Relaxed structures: Fm-3m LiBr(100) on R-3m NaErS2(10-14)

2 cells of LiBr(100) on 1 of NaErS2(10-14), with [011] along [1-210]; the film is strained by +3.4% and +1.7% in the plane and −1.4% along its normal. The learned potential PET-MAD placed the film on the substrate, for up to three pairs of terminations. DFT then relaxed up to 6 Å on each side of the interface, with the rest of the substrate held and the rest of the film rigid, and the same atoms of each slab alone.

The interface (14 Br, 7 Er, 14 Li, 7 Na and 14 S atoms), relaxed in r2SCAN+rVV10:
56
Lattice="3.914 0 0 0 7.9543 0 0 0 50.4" pbc="T T F"
S 1.96 6.401 7.276
Na 0.003 4.329 7.403
S 1.958 2.152 7.483
Er 0.001 0.222 7.571
S 0 0.381 10.216
Er 1.957 2.307 10.216
Na 1.956 6.241 10.209
S 3.913 4.182 10.309
S 1.957 2.354 12.984
Na 0 0.251 13.063
Er 0 4.228 13.063
S 1.957 6.102 13.142
S 0 4.28 15.773
S 0 0.073 15.932
Na 1.957 2.177 15.852
Er 1.957 6.154 15.852
Er 0 0.125 18.642
Na 0 4.103 18.642
S 1.957 6.206 18.563
S 1.957 1.999 18.721
S 0 0.188 21.351
Er 1.957 2.053 21.453
S 0 3.927 21.501
Na 1.958 6.042 21.459
S 1.957 2.147 24.184
Er 0 4.069 24.174
Na 0 7.942 24.179
S 1.957 5.865 24.323
Li 1.956 1.916 26.848
Li 1.954 6.087 26.831
Br 0 0.031 27.047
Br 0.002 3.925 27.025
Li 3.901 0.012 29.702
Br 1.957 2.003 29.682
Br 1.957 5.953 29.654
Li 3.899 3.979 29.754
Br 3.912 0.005 32.364
Li 1.955 1.994 32.364
Br 3.912 3.983 32.364
Li 1.955 5.971 32.364
Li 3.912 0.005 35.046
Br 1.955 1.994 35.046
Li 3.912 3.983 35.046
Br 1.955 5.971 35.046
Br 3.912 0.005 37.729
Li 1.955 1.994 37.729
Br 3.912 3.983 37.729
Li 1.955 5.971 37.729
Br 1.955 1.99 40.371
Br 1.955 5.967 40.371
Li 0.013 0.014 40.452
Li 0.013 3.991 40.452
Li 1.959 1.997 42.91
Li 1.959 5.974 42.91
Br 0.001 0.001 43.129
Br 0.001 3.978 43.129

The strained slab of Fm-3m LiBr(100) alone (14 Br and 14 Li atoms), relaxed in r2SCAN+rVV10:
28
Lattice="3.914 0 0 0 7.9543 0 0 0 30.24" pbc="T T F"
Br 0.006 0.014 7.038
Br 0.006 3.991 7.038
Li 1.962 2.006 7.256
Li 1.962 5.983 7.256
Li 0.004 0.019 9.715
Li 0.004 3.996 9.715
Br 1.963 2.004 9.796
Br 1.963 5.981 9.796
Br 0.004 0.018 12.437
Li 1.962 2.007 12.437
Br 0.004 3.995 12.437
Li 1.962 5.984 12.437
Li 0.004 0.018 15.12
Br 1.962 2.007 15.12
Li 0.004 3.995 15.12
Br 1.962 5.984 15.12
Br 0.004 0.018 17.802
Li 1.962 2.007 17.802
Br 0.004 3.995 17.802
Li 1.962 5.984 17.802
Br 1.961 2.003 20.444
Br 1.961 5.98 20.444
Li 0.019 0.027 20.525
Li 0.019 4.004 20.525
Li 1.966 2.01 22.984
Li 1.966 5.987 22.984
Br 0.007 0.014 23.203
Br 0.007 3.991 23.203
